Relaxed point defects in Ag2ZnSnS4 (I-42m)

Each is one defect in a periodic cell, named by the atoms that it adds and removes. Nearby atoms may have rearranged, and its site needn't be the most stable one. Unless it was free, the lattice is the bulk crystal's, which may come from another functional.

S in place of one Sn atom (Ag12S25Sn5Zn6, charge +2, atomic moments summing to 1.5 μB), loosely relaxed in r2SCAN:
48
Lattice="-2.741 8.2229 6.101 -2.741 -8.2229 6.101 8.2229 2.741 6.101" pbc="T T T"
Ag -0.209 2.622 3.077
S 1.576 -1.582 4.631
S 3.985 1.341 4.638
S 1.302 4.013 4.613
S -1.294 -4.013 4.67
S -1.632 1.511 4.659
Zn -2.674 -2.721 6.033
Zn 2.691 2.724 5.984
Sn 5.444 0.016 6.106
Sn -0.015 5.493 6.067
S 0.055 0.018 6.363
S 4.024 4.049 7.421
S -1.4 -6.855 7.519
S 1.417 -4.062 7.531
S 4.089 -1.407 7.534
S -1.148 -1.159 7.531
S 6.883 1.401 7.494
S -1.376 4.054 7.467
S 1.423 6.846 7.469
S 1.234 1.197 7.552
Ag 5.523 2.849 9.123
Ag -2.614 5.545 9.137
Ag -0.076 8.084 9.128
Ag 2.726 -5.505 9.209
Ag 0.024 -2.789 9.204
Ag 5.521 -2.704 9.222
Ag -2.737 0.048 9.154
Ag 2.802 -0.022 9.213
Ag -0.032 2.775 9.163
Ag 2.762 5.466 9.154
S 4.155 -4.145 10.781
S -4.136 -1.334 10.76
S 1.339 -1.33 10.792
S -1.325 1.347 10.822
S 4.235 1.392 10.769
S 1.417 4.071 10.783
S 4.073 6.886 10.783
Sn 2.75 -2.74 12.188
Zn -5.451 -0.003 12.202
Zn 0.011 0.017 12.224
Sn -2.702 2.745 12.234
Sn 2.767 2.72 12.233
Zn 0.087 5.417 12.191
Zn 5.379 5.545 12.187
S 4.19 -1.298 13.546
S 1.35 1.338 13.623
S 4.139 4.149 13.637
Ag 2.739 -0.03 15.247

S in place of one Sn atom (Ag12S25Sn5Zn6, charge +1, atomic moments summing to 0.8 μB), loosely relaxed in r2SCAN:
48
Lattice="-2.741 8.2229 6.101 -2.741 -8.2229 6.101 8.2229 2.741 6.101" pbc="T T T"
Ag -0.167 2.632 3.05
S 1.333 4.042 4.641
S -1.304 -4.015 4.674
S 1.622 -1.517 4.662
S 3.992 1.356 4.665
S -1.574 1.497 4.658
Zn -2.682 -2.721 6.034
Zn 2.691 2.733 6.003
Sn 5.446 0.019 6.109
Sn -0.01 5.477 6.081
S 0.006 -0.003 6.305
S -1.4 -6.84 7.493
S 1.415 -4.064 7.524
S 4.088 -1.41 7.529
S -1.193 -1.177 7.522
S 1.199 1.185 7.504
S 6.889 1.395 7.498
S 4.035 4.036 7.451
S -1.395 4.066 7.479
S 1.418 6.851 7.482
Ag -0.029 2.772 9.146
Ag 5.541 2.836 9.123
Ag -0.102 8.126 9.087
Ag 2.708 -5.497 9.206
Ag 0.012 -2.764 9.177
Ag 5.521 -2.701 9.201
Ag -2.742 0.039 9.169
Ag 2.758 -0.022 9.174
Ag 2.76 5.466 9.159
Ag -2.58 5.604 9.165
S 4.153 -4.139 10.792
S -4.136 -1.341 10.777
S 1.336 -1.341 10.815
S -1.319 1.345 10.823
S 4.201 1.345 10.774
S 1.416 4.053 10.788
S 4.08 6.864 10.804
Sn 2.747 -2.747 12.203
Zn -5.465 -0.003 12.203
Zn 0.016 0.017 12.233
Sn 2.786 2.699 12.226
Sn -2.704 2.76 12.212
Zn 0.084 5.416 12.182
Zn 5.431 5.506 12.179
S 4.185 -1.305 13.561
S 1.349 1.345 13.633
S 4.144 4.138 13.631
Ag 2.728 -0.034 15.259

Ag in place of one S atom (Ag13S23Sn6Zn6, charge +1), loosely relaxed in r2SCAN:
48
Lattice="-2.741 8.2229 6.101 -2.741 -8.2229 6.101 8.2229 2.741 6.101" pbc="T T T"
Ag -0.387 3.116 3.353
S -1.246 -4.024 4.71
S 1.371 -1.453 4.74
S -1.454 1.345 4.705
S 4.156 1.469 4.737
S 1.445 4.15 4.689
Zn -2.628 -2.682 5.979
Sn 0.003 -0.007 6.116
Sn 5.44 -0.049 6.145
Zn 2.703 2.735 6.101
Sn -0.006 5.505 6.09
Sn -0.027 -5.637 6.279
Ag -2.54 -6.165 6.827
S 1.303 7.054 7.421
S 1.479 -4.13 7.538
S -1.435 -1.372 7.507
S 4.054 -1.432 7.534
S 1.402 1.408 7.49
S 6.871 1.398 7.503
S -1.379 4.071 7.453
S 3.963 4.129 7.548
Ag 0.03 -2.754 9.028
Ag 2.737 0.006 9.147
Ag 0.064 2.823 9.134
Ag 5.409 2.757 9.093
Ag -2.681 5.473 9.077
Ag 2.582 5.674 9.116
Ag 5.606 -2.601 9.199
Ag -2.614 0.193 9.158
Ag 0.366 7.885 9.498
S -4.068 -1.32 10.685
S 1.264 -1.309 10.745
S 4.125 -4.085 10.822
S 4.137 1.342 10.778
S -1.254 1.451 10.804
S 1.381 4.173 10.815
S 4.125 6.826 10.815
Zn 5.223 10.587 11.878
Sn 2.546 -2.749 12.163
Zn 0.03 0.105 12.154
Sn 2.774 2.755 12.2
Zn -0.012 5.423 12.236
Zn 5.452 5.458 12.206
S 4.16 -1.405 13.474
S 1.469 1.257 13.606
S 4.127 4.168 13.632
Ag 0.08 2.635 15.179
Ag 2.834 -0.133 15.27

Ag in place of one S atom (Ag13S23Sn6Zn6, charge -1), loosely relaxed in r2SCAN:
48
Lattice="-2.741 8.2229 6.101 -2.741 -8.2229 6.101 8.2229 2.741 6.101" pbc="T T T"
S -0.469 -0.327 2.033
Ag -0.014 -2.592 2.967
Ag -0.428 2.955 3.336
S 3.917 1.38 4.54
S -1.253 -4 4.643
S 1.364 4.121 4.662
S 1.392 -1.475 4.91
S -1.5 1.356 4.901
Zn -2.608 -2.717 6.006
Zn 2.681 2.668 6
Sn -0.114 5.477 6.031
Sn 0.024 -5.456 6.231
Zn 2.925 -2.66 6.227
Sn 0.002 -0.012 6.215
S 4.288 -1.255 7.423
S 4.043 4.013 7.412
S 1.296 6.926 7.375
S 1.576 -4.03 7.508
S -1.505 4.127 7.48
S -1.451 -1.404 7.585
S 1.411 1.435 7.551
Ag -1.594 -6.894 7.675
Ag 2.579 5.457 9.017
Ag 0.084 -2.795 9.087
Ag 2.837 -0.084 9.087
Ag 5.433 2.739 9.106
Ag -0.034 2.832 9.105
Ag 5.492 -2.579 9.217
Ag -2.763 0.086 9.245
Ag 0.074 7.855 9.283
S 4.134 -4.216 10.685
S -4.272 -1.409 10.689
S 4.058 6.657 10.688
S 1.365 -1.358 10.773
S 4.162 1.327 10.781
S -1.299 1.413 10.785
S 1.345 4.119 10.83
Zn 5.004 10.502 12.002
Sn 2.735 -2.847 12.11
Zn 0.015 0.046 12.119
Sn 2.975 8.49 12.097
Sn 2.75 2.709 12.201
Zn 5.322 5.485 12.242
S 4.298 -1.505 13.431
S 1.441 1.197 13.594
S 4.056 4.12 13.673
Ag 2.817 -0.396 15.163
Ag -0.02 2.566 15.153

Ag in place of one S atom (Ag13S23Sn6Zn6, charge -3), loosely relaxed in r2SCAN:
48
Lattice="-2.741 8.2229 6.101 -2.741 -8.2229 6.101 8.2229 2.741 6.101" pbc="T T T"
S -0.341 -0.462 1.95
Ag -0.429 3.034 3.397
S 3.882 1.369 4.54
S -1.261 -3.954 4.634
S 1.456 4.105 4.675
S -1.505 1.303 4.786
S 1.398 -1.47 4.928
Zn -2.661 -2.703 6.027
Sn -0.037 5.458 6.006
Sn 5.663 0.315 6.076
Zn 2.648 2.596 6.057
Sn -0.034 -5.428 6.227
Sn -0.064 -0.042 6.232
Zn 2.876 -2.677 6.277
S 1.277 6.999 7.338
S -1.457 4.065 7.394
S 1.529 -4.053 7.54
S 4.229 -1.26 7.465
S -1.491 -1.433 7.585
S 1.313 1.393 7.55
Ag -1.689 -6.802 7.696
S 3.566 3.648 7.831
Ag 5.578 2.742 8.841
Ag 2.531 5.584 9.039
Ag 0.132 -2.681 9.103
Ag 2.776 -0.045 9.124
Ag 0.012 2.871 9.144
Ag -2.581 5.517 9.091
Ag 5.543 -2.582 9.18
Ag -2.735 0.103 9.218
Ag 0.007 7.881 9.242
S 4.28 -4.262 10.582
S -4.188 -1.459 10.643
S 4.043 6.74 10.687
S 1.354 -1.293 10.774
S 4.206 1.363 10.76
S -1.346 1.478 10.777
S 1.332 4.153 10.9
Zn 5.167 10.605 11.899
Zn 0.047 0.082 12.022
Zn 5.334 5.453 12.117
Sn 2.773 2.69 12.179
Sn 2.65 -3.029 12.35
S 4.451 -1.413 13.493
S 1.421 1.226 13.573
S 4.103 4.131 13.606
Ag 2.813 -0.414 15.094
Ag 0.001 2.607 15.226

Ag in place of one Zn atom (Ag13S24Sn6Zn5, charge -1), relaxed in r2SCAN:
48
Lattice="-2.741 8.2229 6.101 -2.741 -8.2229 6.101 8.2229 2.741 6.101" pbc="T T T"
Ag 0.007 2.793 3.041
S -1.405 -4.078 4.722
S 1.409 -1.385 4.66
S -1.4 1.421 4.693
S 4.119 1.381 4.732
S 1.465 4.037 4.702
Sn 0.032 5.464 6.032
Sn 0.01 0.004 6.068
Zn -2.737 2.748 6.113
Zn 2.782 2.719 6.112
Sn -0.016 -5.459 6.15
Sn 5.48 -0.013 6.166
S 1.417 -4.032 7.484
S -1.385 -1.404 7.462
S 4.028 -1.433 7.489
S 1.403 1.396 7.492
S -1.363 4.079 7.474
S 4.097 4.098 7.482
S 1.407 6.856 7.482
S -1.301 -6.809 7.615
S 6.794 1.295 7.642
Ag 2.69 -5.469 9.136
Ag 5.48 -2.685 9.144
Ag -2.693 -0.004 9.131
Ag 2.759 5.478 9.142
Ag 0.004 -2.736 9.152
Ag 2.745 -0.007 9.152
Ag -0.014 2.735 9.152
Ag 5.45 2.765 9.176
Ag -2.709 5.413 9.164
Ag 0.092 8.223 9.156
S 4.048 -4.05 10.693
S -4.048 -1.454 10.669
S 1.277 -1.272 10.798
S -1.368 1.378 10.819
S 4.11 1.355 10.82
S 1.341 4.139 10.794
S 4.117 6.807 10.836
Sn 2.71 -2.717 12.126
Zn -0.045 0.037 12.214
Zn 5.457 -0.005 12.196
Sn 2.721 2.749 12.228
Zn -0.02 5.489 12.166
Ag 5.48 10.938 12.2
S 4.116 -1.353 13.567
S 1.322 1.343 13.622
S 4.144 4.147 13.614
Ag 2.701 -0.078 15.242

Ag in place of one Sn atom (Ag13S24Sn5Zn6, charge -3), relaxed in r2SCAN:
48
Lattice="-2.741 8.2229 6.101 -2.741 -8.2229 6.101 8.2229 2.741 6.101" pbc="T T T"
Zn -0.004 -0.013 0.074
Ag 0.043 -2.716 3.104
Ag -0.02 2.736 3.093
S -1.461 1.473 4.634
S -1.415 -4.108 4.719
S 1.475 -1.472 4.658
S 4.065 1.455 4.704
S 1.428 4.095 4.72
Sn 0.009 -5.479 6.106
Ag 0.006 0.017 6.088
Sn 5.432 0.033 6.102
Sn -0.006 5.452 6.096
Zn -2.68 -2.708 6.203
Zn 2.674 2.713 6.192
S 1.429 6.892 7.444
S -1.371 -6.882 7.534
S 1.445 -4.107 7.491
S 4.096 -1.426 7.493
S 6.846 1.392 7.536
S -1.451 4.099 7.471
S 4.095 4.099 7.481
S -1.444 -1.457 7.556
S 1.455 1.47 7.566
Ag -0.049 -2.737 9.101
Ag -2.734 -0.058 9.102
Ag 2.744 0.062 9.094
Ag 0.031 2.752 9.1
Ag 2.734 5.462 9.146
Ag 5.48 2.795 9.208
Ag 0.013 8.138 9.192
S 1.366 -1.353 10.748
S 4.155 -4.16 10.83
S -4.157 -1.321 10.841
S 4.173 1.272 10.825
S -1.357 1.357 10.769
S 1.378 4.102 10.825
S 4.087 6.872 10.8
Zn 0.014 0 12.123
Zn -0.014 5.508 12.12
Zn 5.519 5.453 12.095
Sn 2.731 -2.731 12.199
Sn 2.808 2.718 12.18
S 4.137 -1.365 13.588
S 1.365 1.312 13.566
S 4.147 4.168 13.583
Ag 0.027 2.714 15.24
Ag 2.769 -0.017 15.263
Ag 2.751 5.476 15.259

Ag in place of one Sn atom (Ag13S24Sn5Zn6, charge -2, atomic moments summing to 0.8 μB), relaxed in r2SCAN:
48
Lattice="-2.741 8.2229 6.101 -2.741 -8.2229 6.101 8.2229 2.741 6.101" pbc="T T T"
Zn 0.002 -0.01 0.059
Ag -0.029 2.726 3.091
S -1.465 1.472 4.641
S -1.392 -4.093 4.705
S 1.461 -1.453 4.68
S 4.061 1.424 4.705
S 1.413 4.071 4.708
Sn 0.017 -5.473 6.109
Ag -0.002 0.037 6.076
Sn 5.446 0.025 6.116
Sn -0.007 5.458 6.094
Zn -2.66 -2.702 6.174
Zn 2.672 2.686 6.18
S 1.427 6.884 7.446
S -1.371 -6.88 7.528
S 1.439 -4.093 7.502
S 4.094 -1.418 7.507
S 6.865 1.396 7.538
S -1.433 4.078 7.465
S 4.082 4.082 7.473
S -1.417 -1.426 7.55
S 1.43 1.433 7.572
Ag -0.081 -2.738 9.125
Ag -2.733 -0.061 9.113
Ag 2.745 0.062 9.124
Ag 0.039 2.755 9.115
Ag 2.743 5.472 9.143
Ag 5.473 2.802 9.204
Ag -2.657 5.505 9.195
Ag -0.002 8.135 9.188
S 4.157 -4.164 10.818
S 1.366 -1.366 10.751
S -4.151 -1.327 10.826
S 4.178 1.301 10.814
S -1.355 1.355 10.773
S 1.371 4.116 10.816
S 4.089 6.876 10.794
Zn 0.015 -0.001 12.128
Zn -0.013 5.513 12.139
Zn 5.488 5.465 12.105
Sn 2.742 -2.741 12.193
Sn 2.786 2.728 12.186
S 4.154 -1.351 13.577
S 1.36 1.313 13.568
S 4.146 4.159 13.585
Ag 0.009 2.704 15.247
Ag 2.767 -0.018 15.255
Ag 2.758 5.482 15.261

Zn in place of one S atom (Ag12S23Sn6Zn7, charge +2), loosely relaxed in r2SCAN:
48
Lattice="-2.741 8.2229 6.101 -2.741 -8.2229 6.101 8.2229 2.741 6.101" pbc="T T T"
Ag -0.428 3.157 3.385
S -1.262 -3.981 4.747
S -1.451 1.335 4.706
S 1.424 4.143 4.718
S 1.363 -1.475 4.759
S 4.182 1.506 4.788
Zn -2.54 -5.516 5.968
Zn -2.608 -2.487 5.957
Sn 0.015 0.012 6.122
Zn 2.672 2.743 6.141
Sn -0.015 5.501 6.129
Sn 5.419 -0.099 6.155
S 1.274 7.083 7.448
S 3.995 -1.442 7.536
S -1.405 -1.35 7.543
S 1.417 1.383 7.514
S 6.812 1.352 7.546
S -1.382 4.043 7.473
S 1.475 -4.167 7.578
S 3.909 4.126 7.611
Ag -0.007 -2.806 9.042
Ag -2.599 5.542 9.049
Ag 0.094 2.818 9.132
Ag 5.405 2.782 9.102
Ag 2.529 5.71 9.145
Ag 2.706 -0.025 9.191
Ag -2.58 0.186 9.214
Ag 0.384 7.907 9.565
S 1.286 -1.393 10.755
S -4.067 -1.276 10.754
S -1.201 1.445 10.837
S 4.102 1.368 10.757
S 1.373 4.165 10.834
S 4.134 6.8 10.828
S 4.185 -4.093 10.887
Zn 5.116 10.478 11.886
Zn 0.059 0.027 12.145
Sn 2.513 -2.8 12.233
Sn 2.763 2.76 12.222
Zn -0.029 5.38 12.241
Zn 5.457 5.425 12.222
Sn -2.715 2.446 12.499
S 4.253 -1.49 13.436
S 1.536 1.158 13.59
S 4.159 4.123 13.658
Ag -0.059 2.355 15.037
Ag 2.973 5.752 15.151
Ag 2.862 -0.095 15.344

Zn in place of one S atom (Ag12S23Sn6Zn7, charge -2), relaxed in r2SCAN:
48
Lattice="-2.741 8.2229 6.101 -2.741 -8.2229 6.101 8.2229 2.741 6.101" pbc="T T T"
Ag 0.187 1.857 2.447
Ag 2.959 -0.23 3.725
S 1.305 3.441 4.139
S -1.351 -4.035 4.744
S -1.479 1.346 4.663
S 1.258 -1.534 4.82
S 4.311 1.506 4.802
Sn 0.258 5.541 5.737
Zn 2.598 2.707 5.878
Sn -0.127 -0.014 6.136
Zn -2.68 2.797 6.086
Zn -2.73 -2.804 6.153
Zn 2.769 -2.765 6.174
Zn 8.004 2.826 6.444
S -1.348 4.214 7.305
S 1.425 1.344 7.424
S 3.739 4.237 7.443
Zn -0.772 8.732 7.431
S 1.456 -4.006 7.543
S -1.511 -1.378 7.599
S 4.091 -1.437 7.569
S 1.22 7.551 7.56
S 6.698 1.368 7.719
Ag 0.151 3.03 8.898
Ag 5.168 2.909 9.086
Ag -2.679 5.373 9.058
Ag 2.467 5.889 9.064
Ag -0.164 -2.896 9.221
Ag 2.651 -0.055 9.192
Ag 5.53 -2.768 9.287
Ag -2.79 0.105 9.377
S -1.11 1.57 10.569
S 1.177 -1.336 10.833
S 4.112 1.298 10.831
S 1.41 4.242 10.789
S 4.154 6.863 10.786
S -4.385 -1.095 10.911
S 4.066 -4.104 10.951
Zn 0.007 0.299 12.132
Sn 2.61 -2.683 12.244
Sn -2.668 2.665 12.245
Sn 2.814 2.83 12.196
Sn 2.785 8.177 12.295
S 1.486 1.381 13.601
S 4.194 4.221 13.611
S 4.208 -1.522 13.69
Ag 0.121 2.832 15.18
Ag 2.978 0.008 15.288

Zn in place of one S atom (Ag12S23Sn6Zn7, charge -1, atomic moments summing to 0.7 μB), relaxed in r2SCAN:
48
Lattice="-2.741 8.2229 6.101 -2.741 -8.2229 6.101 8.2229 2.741 6.101" pbc="T T T"
Ag 0.25 1.934 2.458
Ag 2.941 -0.178 3.675
S 1.346 3.479 4.196
S -1.443 1.349 4.641
S -1.356 -4.007 4.725
S 1.271 -1.514 4.807
S 4.324 1.497 4.806
Sn 0.198 5.472 5.768
Zn 2.634 2.691 5.926
Sn -0.117 -0.012 6.136
Zn -2.668 2.766 6.065
Zn -2.736 -2.777 6.163
Zn 2.755 -2.764 6.162
Zn 7.954 2.791 6.307
S -1.339 4.166 7.339
S 1.424 1.339 7.442
S 1.429 -4.027 7.536
S 3.753 4.238 7.46
S 1.181 7.442 7.52
S -1.501 -1.37 7.603
S 4.089 -1.426 7.555
S 6.737 1.413 7.719
Ag 0.141 2.972 8.951
Ag -2.664 5.389 9.048
Ag 5.162 2.912 9.107
Ag 2.474 5.862 9.108
Ag -0.156 -2.852 9.233
Ag 2.667 -0.052 9.2
Ag 5.546 -2.744 9.25
Ag -2.801 0.107 9.363
S -1.158 1.566 10.615
S 1.18 -1.317 10.843
S 4.114 1.303 10.836
S 1.394 4.228 10.797
S 4.172 6.865 10.796
S 4.063 -4.052 10.917
S -4.347 -1.119 10.92
Zn -0.009 0.276 12.158
Sn -2.71 2.708 12.216
Sn 2.806 2.822 12.201
Sn 2.603 -2.666 12.257
Sn 2.81 8.184 12.306
Zn -3.509 0.493 13.479
S 1.467 1.377 13.611
S 4.198 4.213 13.603
S 4.224 -1.518 13.688
Ag 0.106 2.822 15.189
Ag 2.935 -0.005 15.275

Zn in place of one S atom (Ag12S23Sn6Zn7, charge -3, atomic moments summing to 0.7 μB), relaxed in r2SCAN:
48
Lattice="-2.741 8.2229 6.101 -2.741 -8.2229 6.101 8.2229 2.741 6.101" pbc="T T T"
Zn 0.522 1.74 1.975
Ag 2.676 0.329 2.901
Ag 0.168 -2.646 3.154
S 2.023 2.769 3.672
Ag -0.199 3.839 3.784
S -1.348 -3.982 4.65
S 1.514 -1.239 4.693
S 4.48 1.143 4.69
S -1.412 1.417 4.698
Zn 2.873 2.37 5.852
Sn -0.052 5.581 5.872
Zn -2.69 -2.732 6.042
Sn -0.026 -0.008 6.115
Sn -0.115 -5.588 6.219
Zn -2.676 2.707 6.192
Zn 7.896 2.974 6.414
S 1.537 -4.017 7.341
S 3.767 3.959 7.345
S 1.448 1.4 7.427
S 4.108 -1.454 7.54
S -1.484 -1.374 7.525
S -1.444 4.186 7.495
S 1.233 7.108 7.466
S 6.796 1.314 7.674
Ag -0.169 -3.022 9.008
Ag 0.054 2.877 9.027
Ag 2.704 5.684 8.974
Ag 5.335 2.901 9.08
Ag 2.628 -0.103 9.194
Ag 5.445 -2.739 9.329
Ag -2.833 -0.004 9.292
S 1.017 -1.431 10.621
S 4.111 1.326 10.75
S -1.292 1.479 10.672
S 1.444 4.207 10.719
S 3.944 -4.146 10.799
S 4.302 6.72 10.754
S -4.42 -0.984 11.038
Zn -0.124 0.048 12.051
Zn 0.075 5.524 12.122
Sn 2.54 -2.68 12.211
Sn 2.744 2.75 12.16
Sn 2.949 8.018 12.3
S 1.422 1.221 13.496
S 4.096 4.14 13.623
S 4.34 -1.335 13.651
Ag 0.04 2.709 15.056
Ag 3.039 0.144 15.312

Zn in place of one Ag atom (Ag11S24Sn6Zn7, charge +1), relaxed in r2SCAN:
48
Lattice="-2.741 8.2229 6.101 -2.741 -8.2229 6.101 8.2229 2.741 6.101" pbc="T T T"
Zn -0.011 2.742 3.046
S 1.316 4.037 4.548
S -1.331 1.457 4.552
S -1.42 -4.094 4.74
S 1.409 -1.437 4.673
S 4.09 1.388 4.66
Sn 0.041 0.007 6.043
Zn 2.727 2.707 6.028
Zn -2.716 -2.73 6.141
Sn -0.05 5.476 6.058
Sn -0.008 -5.444 6.164
Zn 8.175 2.749 6.171
S 1.421 -4.059 7.54
S 4.088 -1.406 7.504
S -1.376 -1.342 7.478
S 1.389 1.425 7.465
S 6.865 1.375 7.528
S -1.392 4.042 7.468
S 4.034 4.05 7.463
S 1.398 6.826 7.452
S -1.464 -6.815 7.653
Ag -2.742 0.021 9.148
Ag 2.739 0.018 9.125
Ag -2.746 5.424 9.143
Ag 2.724 5.451 9.148
Ag 0.039 8.159 9.125
Ag 0.031 -2.675 9.166
Ag -0.033 2.699 9.181
Ag 5.43 2.725 9.158
S 4.176 -4.116 10.832
S -4.166 -1.273 10.829
S 1.385 -1.326 10.844
S 4.145 1.306 10.829
S 1.327 4.117 10.797
S 4.123 6.83 10.763
S -1.392 1.339 10.871
Zn 5.479 5.515 12.136
Sn 2.75 -2.765 12.236
Zn 0.007 0.008 12.223
Sn 2.743 2.736 12.197
Zn 0.019 5.478 12.207
Sn 2.732 8.216 12.192
S 4.188 4.148 13.544
S 1.362 1.334 13.615
S 4.208 -1.405 13.736
Ag 2.782 5.465 15.223
Ag 2.75 0.033 15.275
Ag 0.052 2.755 15.267

Zn in place of one Sn atom (Ag12S24Sn5Zn7, charge -2), relaxed in r2SCAN:
48
Lattice="-2.741 8.2229 6.101 -2.741 -8.2229 6.101 8.2229 2.741 6.101" pbc="T T T"
Zn 0.007 0.001 0.042
Ag 0.077 -2.673 3.116
Ag 2.7 -0.093 3.11
Ag -0.035 2.692 3.116
S -1.403 -4.096 4.699
S 4.094 1.409 4.693
S 1.432 4.109 4.702
S 1.359 -1.351 4.774
S -1.353 1.365 4.754
Zn 2.683 -2.684 6.041
Zn -2.675 2.681 6.038
Sn 0.002 -5.477 6.104
Zn 0.003 0.02 6.105
Sn 5.469 0 6.103
Zn 2.688 2.684 6.144
Sn 0 5.463 6.098
Zn -2.676 -2.685 6.153
S -1.356 -1.357 7.426
S 1.364 1.378 7.435
S -1.377 -6.883 7.527
S 1.418 -4.092 7.5
S 4.085 -1.413 7.498
S 6.877 1.391 7.515
S -1.431 4.104 7.493
S 4.098 4.058 7.497
S 1.407 6.89 7.485
Ag -0.072 -2.67 9.085
Ag -2.676 -0.07 9.084
Ag 2.676 0.076 9.084
Ag 0.048 2.691 9.083
Ag 2.743 5.453 9.146
Ag 5.546 2.794 9.222
S 4.144 -4.148 10.823
S 1.356 -1.354 10.783
S -4.131 -1.316 10.815
S -1.35 1.348 10.784
S 4.131 1.302 10.797
S 1.324 4.126 10.807
S 4.134 6.825 10.806
Sn 2.736 -2.737 12.218
Zn 0.002 -0.005 12.163
Sn 2.763 2.74 12.174
S 4.169 -1.357 13.597
S 1.36 1.321 13.579
S 4.137 4.145 13.589
Ag 0.017 2.727 15.24
Ag 2.773 -0.017 15.261
Ag 2.744 5.478 15.253

Zn in place of one Sn atom (Ag12S24Sn5Zn7, charge -1, atomic moments summing to 0.8 μB), relaxed in r2SCAN:
48
Lattice="-2.741 8.2229 6.101 -2.741 -8.2229 6.101 8.2229 2.741 6.101" pbc="T T T"
Zn 0 0.004 0.024
Ag 0.133 -2.64 3.117
Ag 2.652 -0.099 3.113
Ag -0.056 2.709 3.119
S -1.37 -4.066 4.673
S 4.072 1.372 4.687
S 1.417 4.083 4.687
S 1.369 -1.356 4.812
S -1.352 1.381 4.753
Zn -2.67 -2.672 6.114
Zn 2.701 -2.707 6.087
Zn 0.009 0.042 6.11
Sn 5.482 -0.009 6.111
Zn -2.697 2.688 6.067
Zn 2.695 2.678 6.142
Sn -0.007 5.465 6.097
S -1.351 -1.347 7.407
S 1.37 1.377 7.444
S -1.39 -6.87 7.516
S 1.393 -4.085 7.523
S 4.095 -1.411 7.518
S 6.879 1.404 7.519
S -1.42 4.091 7.504
S 4.105 4.056 7.478
S 1.398 6.881 7.49
Ag -0.139 -2.672 9.101
Ag -2.662 -0.094 9.092
Ag 2.682 0.069 9.099
Ag 0.068 2.702 9.093
Ag 2.75 5.453 9.139
Ag 5.534 2.814 9.239
S 4.148 -4.151 10.791
S 1.342 -1.357 10.763
S -4.135 -1.326 10.805
S -1.343 1.348 10.779
S 4.13 1.331 10.774
S 1.326 4.14 10.813
S 4.142 6.814 10.81
Sn 2.744 -2.74 12.19
Zn -0.005 -0.006 12.169
Sn -2.731 2.747 12.197
Sn 2.744 2.74 12.187
S 4.183 -1.347 13.563
S 1.355 1.31 13.585
S 4.152 4.117 13.605
Ag -0.009 2.71 15.25
Ag 2.779 -0.037 15.253
Ag 2.776 5.483 15.253

Sn in place of one S atom (Ag12S23Sn7Zn6, charge -2), loosely relaxed in r2SCAN:
48
Lattice="-2.741 8.2229 6.101 -2.741 -8.2229 6.101 8.2229 2.741 6.101" pbc="T T T"
Ag 0.153 -2.473 2.97
Ag 2.446 0.532 3.028
Ag 0.693 2.489 3.916
S -1.307 -3.931 4.485
S 1.503 -1.355 4.734
S -1.449 1.383 4.741
S 4.077 1.386 4.778
S 1.605 4.392 5.092
Zn -2.551 -2.826 6.107
Sn 0.059 0.036 6.116
Sn -0.15 5.628 6.181
Zn 2.866 2.754 6.293
S 1.448 -4.164 7.387
S 6.789 1.326 7.4
Sn -2.151 -6.584 7.463
S 4.082 -1.472 7.538
S -1.37 -1.302 7.479
S 1.458 1.384 7.548
S -1.454 4.072 7.501
S 4.121 4.129 7.583
S 1.125 7.187 7.57
S -2.985 -4.161 7.954
Ag 2.623 5.65 8.9
Ag -0.057 -2.961 8.967
Ag 5.487 2.703 9.133
Ag 0.086 2.81 9.121
Ag -2.778 -0.005 9.195
Ag 2.737 -0.094 9.258
Ag 5.38 -2.756 9.408
S 3.689 -4.228 10.438
S 1.066 -1.37 10.61
S -1.315 1.413 10.712
S 4.141 6.752 10.713
S -4.309 -1.335 10.757
S 1.441 4.132 10.811
S 4.212 1.242 10.866
Zn 4.97 -5.455 11.859
Zn -0.05 -0.025 12.071
Sn -2.824 2.752 12.094
Sn 2.797 -2.488 12.152
Sn 2.781 2.659 12.214
Zn 0.044 5.436 12.213
Zn 5.395 5.443 12.213
Sn 2.703 8.085 12.166
S 1.528 1.03 13.55
S 4.056 4.141 13.65
Ag -0.125 2.307 14.946
Ag 3.144 -0.443 15.092

Sn in place of one S atom (Ag12S23Sn7Zn6, charge -1, atomic moments summing to 0.7 μB), loosely relaxed in r2SCAN:
48
Lattice="-2.741 8.2229 6.101 -2.741 -8.2229 6.101 8.2229 2.741 6.101" pbc="T T T"
Ag 2.447 0.475 3.188
Ag 0.58 2.504 3.864
S -1.29 -3.923 4.486
S 1.448 -1.375 4.747
S -1.453 1.354 4.786
S 4.106 1.442 4.788
S 1.599 4.386 4.949
Sn -0.063 -5.423 6.013
Zn -2.597 -2.814 6.053
Sn 0 -0.037 6.169
Sn -0.077 5.619 6.172
Zn 2.784 2.77 6.254
S 1.478 -4.121 7.412
S 6.798 1.322 7.4
Sn -2.032 -6.711 7.519
S 4.064 -1.465 7.53
S -1.432 -1.416 7.532
S 1.416 1.383 7.53
S -1.396 4.075 7.488
S 4.048 4.092 7.647
S 1.122 7.218 7.589
Ag 0.115 -2.769 9
Ag -2.587 5.702 9.032
Ag 2.613 5.701 8.965
Ag 5.521 2.704 9.136
Ag 0.075 2.8 9.141
Ag -2.756 0.041 9.188
Ag 2.758 -0.036 9.196
Ag 5.434 -2.729 9.327
S 3.855 -4.256 10.492
S -4.227 -1.385 10.714
S 1.188 -1.271 10.721
S -1.321 1.42 10.742
S 4.149 6.784 10.744
S 4.202 1.282 10.839
S 1.436 4.148 10.792
Sn 2.721 -2.71 12.152
Zn -0.069 0.042 12.151
Sn 2.781 2.694 12.204
Zn 0.05 5.441 12.183
Zn 5.418 5.469 12.231
Sn 2.688 8.1 12.177
S 1.523 1.103 13.575
S 4.088 4.151 13.643
S 4.746 -1.682 13.651
Ag -0.109 2.387 14.973
Ag 3.076 -0.352 15.11
Zn 2.397 2.659 17.987
